Relaxed crystal structures

La4Ga2O9 (P21/c), relaxed in r2SCAN+rVV10:
{"group": "P2_1/c", "cell": {"a": 7.962, "b": 11.188, "c": 11.56, "beta": 109.5}, "sites": [["La", "4e", 0.0228, 0.098, 0.2877], ["La", "4e", 0.1665, 0.6234, 0.5735], ["La", "4e", 0.3357, 0.1234, 0.9145], ["La", "4e", 0.4736, 0.5841, 0.1898], ["Ga", "4e", 0.1542, 0.1901, 0.6184], ["Ga", "4e", 0.2791, 0.693, 0.8703], ["O", "4e", 0.0702, 0.0091, 0.8987], ["O", "4e", 0.0657, 0.7481, 0.8826], ["O", "4e", 0.1364, 0.2296, 0.462], ["O", "4e", 0.2037, 0.037, 0.6765], ["O", "4e", 0.2673, 0.7187, 0.2326], ["O", "4e", 0.2778, 0.5367, 0.8252], ["O", "4e", 0.2855, 0.2177, 0.2491], ["O", "4e", 0.4246, 0.0023, 0.1056], ["O", "4e", 0.4235, 0.7343, 0.0225]]}

La4Al2O9 (P21/c), relaxed in r2SCAN+rVV10:
{"group": "P2_1/c", "cell": {"a": 7.926, "b": 11.061, "c": 11.397, "beta": 109.84}, "sites": [["La", "4e", 0.0252, 0.0941, 0.2932], ["La", "4e", 0.1669, 0.6255, 0.574], ["La", "4e", 0.3367, 0.1254, 0.9168], ["La", "4e", 0.4712, 0.5806, 0.1863], ["Al", "4e", 0.1507, 0.1944, 0.6227], ["Al", "4e", 0.2724, 0.6965, 0.869], ["O", "4e", 0.0698, 0.0076, 0.8976], ["O", "4e", 0.0631, 0.7395, 0.8776], ["O", "4e", 0.1372, 0.2296, 0.4703], ["O", "4e", 0.2027, 0.0446, 0.6737], ["O", "4e", 0.2692, 0.7165, 0.2383], ["O", "4e", 0.28, 0.5446, 0.8281], ["O", "4e", 0.2815, 0.215, 0.2475], ["O", "4e", 0.4253, 0.0005, 0.1069], ["O", "4e", 0.4147, 0.735, 0.0176]]}

La4Ga2O9 (P21/c), relaxed in PBEsol:
{"group": "P2_1/c", "cell": {"a": 7.929, "b": 11.141, "c": 11.555, "beta": 109.43}, "sites": [["La", "4e", 0.0211, 0.099, 0.2848], ["La", "4e", 0.1668, 0.6227, 0.5742], ["La", "4e", 0.3357, 0.124, 0.9144], ["La", "4e", 0.4752, 0.5849, 0.1929], ["Ga", "4e", 0.1541, 0.1887, 0.6178], ["Ga", "4e", 0.2799, 0.6917, 0.8708], ["O", "4e", 0.0716, 0.0097, 0.9003], ["O", "4e", 0.0669, 0.75, 0.8847], ["O", "4e", 0.1369, 0.2275, 0.4607], ["O", "4e", 0.2053, 0.036, 0.68], ["O", "4e", 0.2669, 0.7188, 0.2325], ["O", "4e", 0.2751, 0.5357, 0.8201], ["O", "4e", 0.2848, 0.218, 0.2494], ["O", "4e", 0.4244, 0.002, 0.1042], ["O", "4e", 0.4256, 0.7317, 0.024]]}

Ca2LaTaO6 (Pc), relaxed in r2SCAN+rVV10:
{"group": "Pc", "cell": {"a": 5.645, "b": 5.885, "c": 9.887, "beta": 124.66}, "sites": [["Ca", "2a", 0, 0.1946, 0], ["Ca", "2a", 0.229, 0.2481, 0.7461], ["La", "2a", 0.4619, 0.3031, 0.4916], ["Ta", "2a", 0.727, 0.2476, 0.2437], ["O", "2a", 0.0675, 0.0677, 0.2987], ["O", "2a", 0.3891, 0.4277, 0.193], ["O", "2a", 0.4832, 0.0311, 0.6769], ["O", "2a", 0.6168, 0.297, 0.0158], ["O", "2a", 0.8475, 0.1958, 0.4752], ["O", "2a", 0.9681, 0.4696, 0.8128]]}

La3InO6 (Cmc21), relaxed in r2SCAN+rVV10:
{"group": "Cmc2_1", "cell": {"a": 9.427, "b": 11.854, "c": 5.828}, "sites": [["La", "4a", 0, 0.1037, 0], ["La", "8b", 0.1957, 0.3934, 0.0433], ["In", "4a", 0, 0.3148, 0.5675], ["O", "4a", 0, 0.2817, 0.2258], ["O", "4a", 0, 0.4693, 0.7353], ["O", "8b", 0.1594, 0.0135, 0.2731], ["O", "8b", 0.1598, 0.2371, 0.7572]]}

La3InO6 (Ia-3), relaxed in r2SCAN+rVV10:
{"group": "Ia-3", "cell": {"a": 11.057}, "sites": [["In", "8a", 0, 0, 0], ["La", "24d", 0.2822, 0, 0.25], ["O", "48e", 0.0915, 0.133, 0.6254]]}

LaInO3 (Pnma), relaxed in r2SCAN+rVV10:
{"group": "Pnma", "cell": {"a": 5.934, "b": 8.217, "c": 5.719}, "sites": [["La", "4c", 0.0535, 0.25, 0.4848], ["In", "4a", 0, 0, 0], ["O", "4c", 0.4561, 0.25, 0.6123], ["O", "8d", 0.1981, 0.5592, 0.6955]]}

LaInO3 (Ibca), relaxed in r2SCAN+rVV10:
{"group": "Ibca", "cell": {"a": 10.928, "b": 10.68, "c": 10.696}, "sites": [["La", "8a", 0, 0, 0], ["La", "8c", 0.2715, 0, 0.25], ["In", "8d", 0.25, 0.271, 0], ["In", "8e", 0, 0.25, 0.2748], ["O", "16f", 0.109, 0.1589, 0.6279], ["O", "16f", 0.6176, 0.1134, 0.1503], ["O", "16f", 0.1471, 0.6325, 0.0941]]}

In2O3 (Ia-3), relaxed in r2SCAN+rVV10:
{"group": "Ia-3", "cell": {"a": 10.13}, "sites": [["In", "8b", 0.25, 0.25, 0.25], ["In", "24d", 0.4661, 0, 0.25], ["O", "48e", 0.3904, 0.1547, 0.3819]]}

LaInO3 (Pnma), relaxed in PBEsol:
{"group": "Pnma", "cell": {"a": 5.942, "b": 8.216, "c": 5.701}, "sites": [["La", "4c", 0.0568, 0.25, 0.4825], ["In", "4a", 0, 0, 0], ["O", "4c", 0.452, 0.25, 0.6174], ["O", "8d", 0.1977, 0.5622, 0.6951]]}

LaY3O6 (Ia-3), relaxed in PBEsol:
{"group": "Ia-3", "cell": {"a": 10.726}, "sites": [["La", "8a", 0, 0, 0], ["Y", "24d", 0.2789, 0, 0.25], ["O", "48e", 0.1047, 0.1462, 0.6311]]}
